Relaxed surfaces of ScZrAs2 (R-3m)

Miller indices refer to the conventional cell with roughly a = 3.9 Å, c = 18.9 Å. A slab's termination, or an adsorbate's site, needn't be the most stable one. Unless it was free, the lattice is the bulk crystal's, which may come from another functional.

A (10-14) slab (12 As, 6 Sc and 6 Zr atoms), relaxed in r2SCAN:
24
Lattice="3.8507 0 0 0 7.7391 0 0 0 28.6631" pbc="T T F"
As 0 0.034 7.377
As 0 3.881 7.361
Sc 1.925 5.822 7.629
Zr 1.925 1.962 7.71
Zr 0 3.893 10.201
As 1.925 5.827 10.242
Sc 0 7.729 10.211
As 1.925 1.928 10.297
Zr 1.925 5.779 12.948
Sc 1.925 1.916 12.988
As 0 3.838 12.956
As 0 7.73 12.957
As 1.925 1.91 15.707
Sc 0 3.832 15.675
As 1.925 5.757 15.706
Zr 0 7.708 15.715
As 0 3.82 18.366
As 0 7.66 18.421
Zr 1.925 1.855 18.462
Sc 1.925 5.758 18.452
Zr 0 3.786 20.954
Sc 0 7.665 21.034
As 1.925 1.867 21.302
As 1.925 5.714 21.286
